Relaxed structures: Sc2O

Films of Sc2O were cut with (001), (100), (110) or (101) faces. Each has the bulk's composition, and bare surfaces. The in-plane lattice was held at the bulk's, and all atoms relaxed.

Sc2O (I41/amd), relaxed in r2SCAN:
{"group": "I4_1/amd", "origin": 2, "cell": {"a": 4.37, "c": 9.744}, "sites": [["O", "4a", 0, 0.25, 0.875], ["Sc", "8e", 0, 0.25, 0.1074]]}

Sc2O (I41/amd), relaxed in r2SCAN+D3(BJ)-ATM:
{"group": "I4_1/amd", "origin": 2, "cell": {"a": 4.357, "c": 9.701}, "sites": [["O", "4a", 0, 0.25, 0.875], ["Sc", "8e", 0, 0.25, 0.1077]]}

The (001) surface of Sc2O (I41/amd), 12.0 Å film, relaxed in r2SCAN:
15
Lattice="4.3697 0 0 0 4.3697 0 0 0 22.9139" pbc="T T F"
Sc 2.185 0 6.492
O 0 0 6.589
Sc 0 2.185 6.821
Sc 0 0 8.872
O 0 2.185 9.043
Sc 2.185 2.185 9.16
Sc 0 2.185 11.279
O 2.185 2.185 11.457
Sc 2.185 0 11.635
Sc 2.185 2.185 13.754
O 2.185 0 13.871
Sc 0 0 14.042
Sc 2.185 0 16.093
O 0 0 16.325
Sc 0 2.185 16.421

The (001) surface of Sc2O (I41/amd), 12.0 Å film, relaxed in PBEsol:
15
Lattice="4.3493 0 0 0 4.3493 0 0 0 22.9139" pbc="T T F"
O 0 0 6.643
Sc 2.175 0 6.602
Sc 0 2.175 6.898
Sc 0 0 8.919
O 0 2.175 9.086
Sc 2.175 2.175 9.191
Sc 0 2.175 11.285
O 2.175 2.175 11.457
Sc 2.175 0 11.629
Sc 2.175 2.175 13.723
O 2.175 0 13.828
Sc 0 0 13.995
Sc 2.175 0 16.016
O 0 0 16.271
Sc 0 2.175 16.312

The (001) surface of Sc2O (I41/amd), 12.0 Å film, relaxed in r2SCAN+D3(BJ)-ATM:
15
Lattice="4.357 0 0 0 4.357 0 0 0 22.9139" pbc="T T F"
Sc 2.178 0 6.506
O 0 0 6.6
Sc 0 2.178 6.834
Sc 0 0 8.884
O 0 2.178 9.051
Sc 2.178 2.178 9.168
Sc 0 2.178 11.282
O 2.178 2.178 11.457
Sc 2.178 0 11.632
Sc 2.178 2.178 13.746
O 2.178 0 13.863
Sc 0 0 14.03
Sc 2.178 0 16.08
O 0 0 16.314
Sc 0 2.178 16.408

The (100) surface of Sc2O (I41/amd), 10.9 Å film, relaxed in r2SCAN:
30
Lattice="9.7442 0 0 0 4.3697 0 0 0 21.6986" pbc="T T F"
Sc 5.021 0 6.514
O 7.371 0 6.478
Sc 2.287 2.185 6.514
O 9.681 2.185 6.478
Sc 9.548 0 6.643
Sc 7.504 2.185 6.643
Sc 2.625 0 8.61
Sc 4.683 2.185 8.61
O 4.891 0 8.661
Sc 7.119 0 8.683
Sc 0.189 2.185 8.683
O 2.417 2.185 8.661
Sc 5.025 0 10.849
O 7.312 0 10.849
Sc 9.588 0 10.849
Sc 2.283 2.185 10.849
Sc 7.464 2.185 10.849
O 9.74 2.185 10.849
O 4.891 0 13.038
Sc 7.119 0 13.015
Sc 0.189 2.185 13.015
O 2.417 2.185 13.038
Sc 2.625 0 13.088
Sc 4.683 2.185 13.088
Sc 9.548 0 15.056
Sc 7.504 2.185 15.056
Sc 5.021 0 15.185
O 7.371 0 15.22
Sc 2.287 2.185 15.185
O 9.681 2.185 15.22

The (100) surface of Sc2O (I41/amd), 10.9 Å film, relaxed in PBEsol:
30
Lattice="9.5877 0 0 0 4.3493 0 0 0 21.6986" pbc="T T F"
Sc 4.96 0 6.54
O 7.233 0 6.478
Sc 2.231 2.175 6.54
O 9.545 2.175 6.478
Sc 9.4 0 6.647
Sc 7.378 2.175 6.647
Sc 2.573 0 8.631
Sc 4.618 2.175 8.631
O 4.808 0 8.674
Sc 7.014 0 8.69
Sc 0.177 2.175 8.69
O 2.383 2.175 8.674
Sc 4.945 0 10.849
O 7.198 0 10.849
Sc 9.441 0 10.849
Sc 2.246 2.175 10.849
Sc 7.337 2.175 10.849
O 9.58 2.175 10.849
O 4.808 0 13.025
Sc 7.014 0 13.009
Sc 0.177 2.175 13.009
O 2.383 2.175 13.025
Sc 2.573 0 13.068
Sc 4.618 2.175 13.068
Sc 9.4 0 15.051
Sc 7.378 2.175 15.051
Sc 4.96 0 15.158
O 7.233 0 15.22
Sc 2.231 2.175 15.158
O 9.545 2.175 15.22

The (100) surface of Sc2O (I41/amd), 10.9 Å film, relaxed in r2SCAN+D3(BJ)-ATM:
30
Lattice="9.7004 0 0 0 4.357 0 0 0 21.6986" pbc="T T F"
Sc 4.997 0 6.52
O 7.332 0 6.481
Sc 2.278 2.178 6.52
O 9.643 2.178 6.481
Sc 9.509 0 6.647
Sc 7.466 2.178 6.647
Sc 2.61 0 8.62
Sc 4.665 2.178 8.62
O 4.869 0 8.666
Sc 7.09 0 8.687
Sc 0.185 2.178 8.687
O 2.407 2.178 8.666
Sc 5.002 0 10.849
O 7.281 0 10.849
Sc 9.548 0 10.849
Sc 2.273 2.178 10.849
Sc 7.427 2.178 10.849
O 9.695 2.178 10.849
O 4.869 0 13.032
Sc 7.09 0 13.012
Sc 0.185 2.178 13.012
O 2.407 2.178 13.032
Sc 2.61 0 13.078
Sc 4.665 2.178 13.078
Sc 9.509 0 15.052
Sc 7.466 2.178 15.052
Sc 4.997 0 15.178
O 7.332 0 15.218
Sc 2.278 2.178 15.178
O 9.643 2.178 15.218

The (110) surface of Sc2O (I41/amd), 10.8 Å film, relaxed in r2SCAN:
21
Lattice="5.7692 -0.0301 0 -2.4324 5.2314 0 0 0 22.2262" pbc="T T F"
Sc 1.156 1.113 6.452
Sc 2.181 4.088 6.452
O 2.885 -0.015 6.632
O 0 0 8.002
Sc 3.841 1.232 8.033
Sc -0.504 3.97 8.033
Sc 0.685 1.393 9.547
Sc 2.652 3.808 9.547
O -1.216 2.616 9.587
Sc 3.559 1.388 11.113
O 1.668 2.601 11.113
Sc -0.222 3.813 11.113
O 2.885 -0.015 12.639
Sc 0.981 1.203 12.679
Sc 2.356 3.998 12.679
O 0 0 14.225
Sc 3.818 1.197 14.193
Sc -0.481 4.005 14.193
O -1.216 2.616 15.594
Sc 0.53 1.515 15.774
Sc 2.807 3.687 15.774

The (110) surface of Sc2O (I41/amd), 10.8 Å film, relaxed in PBEsol:
21
Lattice="5.6955 0 0 -2.3743 5.1771 0 0 0 22.2262" pbc="T T F"
Sc 1.131 1.104 6.49
Sc 2.191 4.073 6.49
O 2.848 0 6.633
O 0 0 8.01
Sc 3.8 1.24 8.05
Sc -0.478 3.937 8.05
Sc 0.689 1.377 9.56
O -1.187 2.589 9.593
Sc 2.632 3.8 9.56
Sc 3.529 1.39 11.113
O 1.661 2.589 11.113
Sc -0.208 3.787 11.113
O 2.848 0 12.633
Sc 0.965 1.201 12.666
Sc 2.356 3.976 12.666
O 0 0 14.216
Sc 3.778 1.206 14.176
Sc -0.457 3.971 14.176
O -1.187 2.589 15.594
Sc 0.533 1.488 15.736
Sc 2.789 3.689 15.736

The (110) surface of Sc2O (I41/amd), 10.8 Å film, relaxed in r2SCAN+D3(BJ)-ATM:
21
Lattice="5.7459 -0.0258 0 -2.4188 5.212 0 0 0 22.2262" pbc="T T F"
Sc 1.147 1.114 6.457
Sc 2.18 4.072 6.457
O 2.873 -0.013 6.635
O 0 0 8.007
Sc 3.825 1.23 8.04
Sc -0.498 3.956 8.04
Sc 0.685 1.387 9.552
O -1.209 2.606 9.59
Sc 2.642 3.8 9.552
Sc 3.549 1.384 11.113
O 1.664 2.593 11.113
Sc -0.222 3.802 11.113
O 2.873 -0.013 12.636
Sc 0.975 1.201 12.674
Sc 2.352 3.985 12.674
O 0 0 14.219
Sc 3.804 1.197 14.186
Sc -0.477 3.989 14.186
O -1.209 2.606 15.591
Sc 0.534 1.507 15.769
Sc 2.793 3.679 15.769

The (101) surface of Sc2O (I41/amd), 11.9 Å film, relaxed in r2SCAN:
18
Lattice="4.3697 0 0 -2.1848 5.3395 0 0 0 23.7575" pbc="T T F"
Sc 0 2.583 6.498
O 0 4.421 7.423
Sc 2.185 4.516 7.565
Sc 2.185 1.174 8.29
O 0 1.285 8.279
Sc 0 3.32 9.33
Sc 0 0.555 10.443
O 0 2.613 11.405
Sc 2.185 2.745 11.416
Sc 0 4.68 12.341
O 2.185 4.813 12.353
Sc 0 1.531 13.314
Sc 2.185 4.105 14.427
O 0 0.801 15.479
Sc 2.185 0.912 15.468
Sc 0 2.91 16.192
O 2.185 3.005 16.334
Sc 2.185 4.843 17.259

The (101) surface of Sc2O (I41/amd), 11.9 Å film, relaxed in PBEsol:
18
Lattice="4.3493 0 0 -2.1746 5.264 0 0 0 23.7575" pbc="T T F"
Sc 0 2.539 6.551
O 0 4.384 7.442
Sc 2.175 4.487 7.573
Sc 2.175 1.165 8.319
O 0 1.301 8.335
Sc 0 3.301 9.354
Sc 0 0.549 10.449
O 0 2.574 11.406
Sc 2.175 2.708 11.429
Sc 0 4.612 12.328
O 2.175 4.746 12.351
Sc 0 1.508 13.309
Sc 2.175 4.02 14.403
O 0 0.756 15.423
Sc 2.175 0.891 15.438
Sc 0 2.833 16.185
O 2.175 2.937 16.316
Sc 2.175 4.781 17.206

The (101) surface of Sc2O (I41/amd), 11.9 Å film, relaxed in r2SCAN+D3(BJ)-ATM:
18
Lattice="4.357 0 0 -2.1785 5.3169 0 0 0 23.7575" pbc="T T F"
Sc 0 2.569 6.507
O 0 4.405 7.431
Sc 2.178 4.497 7.574
Sc 2.178 1.171 8.305
O 0 1.282 8.29
Sc 0 3.31 9.337
Sc 0 0.552 10.446
O 0 2.603 11.406
Sc 2.178 2.731 11.418
Sc 0 4.663 12.34
O 2.178 4.792 12.351
Sc 0 1.525 13.311
Sc 2.178 4.084 14.42
O 0 0.796 15.467
Sc 2.178 0.907 15.453
Sc 0 2.897 16.184
O 2.178 2.989 16.327
Sc 2.178 4.826 17.251
